Relaxed structures: Ca6ZrSe8

One point defect at a time was put into Ca6ZrSe8: Ca vacancy; Zr-on-Ca antisite; Ca interstitial. The perfect cell has 30 atoms. Its lattice was held, and the atoms relaxed.

A neutral Ca vacancy in Ca6ZrSe8 (Fm-3m), 30-atom cell, relaxed in r2SCAN:
{"group": "Pmmm", "cell": {"a": 8.329, "b": 8.329, "c": 11.779}, "sites": [["Ca", "8A", 0.2528, 0.247, 0.2477], ["Ca", "1d", 0.5, 0, 0.5], ["Ca", "1e", 0, 0.5, 0], ["Ca", "1g", 0, 0.5, 0.5], ["Se", "2q", 0, 0, 0.2331], ["Se", "2r", 0, 0.5, 0.2503], ["Se", "2s", 0.5, 0, 0.253], ["Se", "2t", 0.5, 0.5, 0.2674], ["Se", "4y", 0.2252, 0.2324, 0], ["Se", "4z", 0.268, 0.269, 0.5], ["Zr", "1a", 0, 0, 0], ["Zr", "1h", 0.5, 0.5, 0.5]]}

A neutral Ca vacancy in Ca6ZrSe8 (Fm-3m), 30-atom cell, relaxed in PBEsol:
{"group": "Pmmm", "cell": {"a": 8.234, "b": 8.234, "c": 11.644}, "sites": [["Ca", "8A", 0.2527, 0.2472, 0.2477], ["Ca", "1d", 0.5, 0, 0.5], ["Ca", "1e", 0, 0.5, 0], ["Ca", "1g", 0, 0.5, 0.5], ["Se", "2q", 0, 0, 0.2338], ["Se", "2r", 0, 0.5, 0.2502], ["Se", "2s", 0.5, 0, 0.2519], ["Se", "2t", 0.5, 0.5, 0.2666], ["Se", "4y", 0.2273, 0.2323, 0], ["Se", "4z", 0.2673, 0.2681, 0.5], ["Zr", "1a", 0, 0, 0], ["Zr", "1h", 0.5, 0.5, 0.5]]}

A neutral Zr-on-Ca antisite in Ca6ZrSe8 (Fm-3m), 30-atom cell, spin-polarized, relaxed in r2SCAN:
{"group": "Pmmm", "cell": {"a": 8.329, "b": 8.329, "c": 11.779}, "sites": [["Ca", "8A", 0.2509, 0.2502, 0.2492], ["Ca", "1d", 0.5, 0, 0.5], ["Ca", "1e", 0, 0.5, 0], ["Ca", "1g", 0, 0.5, 0.5], ["Se", "2q", 0, 0, 0.2324], ["Se", "2r", 0, 0.5, 0.2479], ["Se", "2s", 0.5, 0, 0.2414], ["Se", "2t", 0.5, 0.5, 0.2674], ["Se", "4y", 0.2461, 0.2279, 0], ["Se", "4z", 0.2678, 0.2663, 0.5], ["Zr", "1a", 0, 0, 0], ["Zr", "1b", 0.5, 0, 0], ["Zr", "1h", 0.5, 0.5, 0.5]]}

A neutral Zr-on-Ca antisite in Ca6ZrSe8 (Fm-3m), 30-atom cell, spin-polarized, relaxed in PBEsol (doubtful):
{"group": "Pmmm", "cell": {"a": 8.234, "b": 8.234, "c": 11.644}, "sites": [["Ca", "8A", 0.2502, 0.2506, 0.2497], ["Ca", "1d", 0.5, 0, 0.5], ["Ca", "1e", 0, 0.5, 0], ["Ca", "1g", 0, 0.5, 0.5], ["Se", "2q", 0, 0, 0.2329], ["Se", "2r", 0, 0.5, 0.2477], ["Se", "2s", 0.5, 0, 0.238], ["Se", "2t", 0.5, 0.5, 0.2658], ["Se", "4y", 0.2495, 0.2282, 0], ["Se", "4z", 0.2666, 0.2647, 0.5], ["Zr", "1a", 0, 0, 0], ["Zr", "1b", 0.5, 0, 0], ["Zr", "1h", 0.5, 0.5, 0.5]]}

A neutral Ca interstitial in Ca6ZrSe8 (Fm-3m), 30-atom cell, spin-polarized, relaxed in r2SCAN:
{"group": "P4/mmm", "cell": {"a": 8.329, "c": 11.779}, "sites": [["Ca", "1b", 0, 0, 0.5], ["Ca", "2e", 0, 0.5, 0.5], ["Ca", "2f", 0, 0.5, 0], ["Ca", "8r", 0.2522, 0.2522, 0.2471], ["Se", "2g", 0, 0, 0.2423], ["Se", "2h", 0.5, 0.5, 0.2684], ["Se", "4i", 0, 0.5, 0.25], ["Se", "4j", 0.2328, 0.2328, 0], ["Se", "4k", 0.255, 0.255, 0.5], ["Zr", "1a", 0, 0, 0], ["Zr", "1d", 0.5, 0.5, 0.5]]}

A neutral Ca interstitial in Ca6ZrSe8 (Fm-3m), 30-atom cell, spin-polarized, relaxed in PBEsol (doubtful):
{"group": "P4/mmm", "cell": {"a": 8.234, "c": 11.644}, "sites": [["Ca", "1b", 0, 0, 0.5], ["Ca", "2e", 0, 0.5, 0.5], ["Ca", "2f", 0, 0.5, 0], ["Ca", "8r", 0.2523, 0.2523, 0.2469], ["Se", "2g", 0, 0, 0.242], ["Se", "2h", 0.5, 0.5, 0.2674], ["Se", "4i", 0, 0.5, 0.2505], ["Se", "4j", 0.2336, 0.2336, 0], ["Se", "4k", 0.2582, 0.2582, 0.5], ["Zr", "1a", 0, 0, 0], ["Zr", "1d", 0.5, 0.5, 0.5]]}
